Relaxed structures: F-43m BeS(110) on P63mc ZnO(10-10)

5 cells of BeS(110) on 5 of ZnO(10-10), with [1-1-2] along [1-21-3]; the film is strained by +3.1% and −2.6% in the plane and −0.4% along its normal. The learned potential PET-MAD placed the film on the substrate, for up to three pairs of terminations. DFT then relaxed up to 6 Å on each side of the interface, with the rest of the substrate held and the rest of the film rigid, and the same atoms of each slab alone.

The strained slab of F-43m BeS(110) alone (55 Be and 55 S atoms), relaxed in r2SCAN+rVV10:
110
Lattice="3.232 5.2019 0 -12.9282 5.2019 0 0 0 30.72" pbc="T T F"
S -3.508 1.56 6.727
S 1.017 3.64 6.727
S -4.801 4.68 6.726
S -10.618 5.721 6.726
S -6.094 7.801 6.726
Be -3.258 3.501 7.2
Be -9.075 4.541 7.2
Be 1.267 5.582 7.201
Be -4.551 6.622 7.2
Be -10.368 7.662 7.201
S -0.551 1.053 8.514
Be -0.053 3.12 8.453
Be -5.871 4.16 8.453
S -1.843 4.174 8.513
Be -11.689 5.201 8.453
S -7.661 5.214 8.513
Be -1.346 6.241 8.453
Be -7.164 7.281 8.453
S -3.137 7.296 8.513
S -8.954 8.336 8.514
S -3.471 1.567 10.217
Be -2.966 3.635 10.239
S 1.055 3.647 10.217
Be -8.783 4.674 10.239
S -4.764 4.687 10.217
S -10.581 5.727 10.217
Be 1.558 5.715 10.239
Be -4.259 6.755 10.239
Be -10.076 7.795 10.239
S -6.057 7.808 10.217
S -0.554 1.051 11.932
Be -0.053 3.117 11.931
Be -5.87 4.158 11.931
S -1.846 4.172 11.932
Be -11.688 5.198 11.931
S -7.664 5.213 11.932
Be -1.346 6.239 11.931
Be -7.163 7.279 11.931
S -3.139 7.294 11.932
S -8.957 8.334 11.932
S -3.462 1.571 13.646
Be -2.962 3.638 13.646
S 1.062 3.652 13.646
Be -8.779 4.678 13.646
S -4.755 4.693 13.646
S -10.573 5.733 13.646
Be 1.563 5.718 13.646
Be -4.254 6.759 13.646
Be -10.072 7.799 13.646
S -6.048 7.814 13.646
S -0.554 1.051 15.359
Be -0.053 3.117 15.359
Be -5.87 4.158 15.359
S -1.846 4.172 15.359
Be -11.688 5.198 15.359
S -7.664 5.213 15.359
Be -1.346 6.239 15.359
Be -7.163 7.279 15.359
S -3.139 7.294 15.359
S -8.957 8.334 15.359
S -3.462 1.571 17.073
Be -2.962 3.638 17.073
S 1.062 3.652 17.073
Be -8.779 4.678 17.073
S -4.755 4.693 17.073
S -10.573 5.733 17.073
Be 1.563 5.718 17.073
Be -4.254 6.759 17.073
Be -10.072 7.799 17.073
S -6.048 7.814 17.073
S -0.554 1.051 18.787
Be -0.053 3.117 18.787
Be -5.87 4.158 18.787
S -1.846 4.172 18.787
Be -11.688 5.198 18.787
S -7.664 5.213 18.787
Be -1.346 6.239 18.787
Be -7.163 7.279 18.787
S -3.139 7.294 18.787
S -8.957 8.334 18.787
S -3.469 1.568 20.501
Be -2.966 3.635 20.472
S 1.056 3.649 20.501
Be -8.784 4.675 20.472
S -4.762 4.689 20.501
S -10.579 5.73 20.501
Be 1.559 5.715 20.472
Be -4.259 6.756 20.472
Be -10.077 7.796 20.472
S -6.054 7.81 20.501
S -0.55 1.049 22.195
Be -0.054 3.116 22.247
Be -5.872 4.157 22.247
S -1.843 4.17 22.195
Be -11.689 5.197 22.247
S -7.661 5.211 22.195
Be -1.347 6.237 22.247
Be -7.164 7.278 22.247
S -3.136 7.292 22.195
S -8.954 8.332 22.195
Be -3.276 3.49 23.486
Be -9.094 4.53 23.486
Be 1.249 5.571 23.486
Be -4.569 6.611 23.486
Be -10.387 7.651 23.486
S -3.516 1.553 23.982
S 1.009 3.634 23.982
S -4.809 4.674 23.982
S -10.626 5.714 23.982
S -6.101 7.795 23.982
